Relaxed crystal structures

NaPH2 (C2/c), relaxed in r2SCAN+rVV10:
{"group": "C2/c", "cell": {"a": 6.185, "b": 6.466, "c": 6.037, "beta": 104.8}, "sites": [["Na", "4e", 0, 0.2141, 0.25], ["P", "4e", 0, 0.7485, 0.25], ["H", "8f", 0.1428, 0.4038, 0.8838]]}
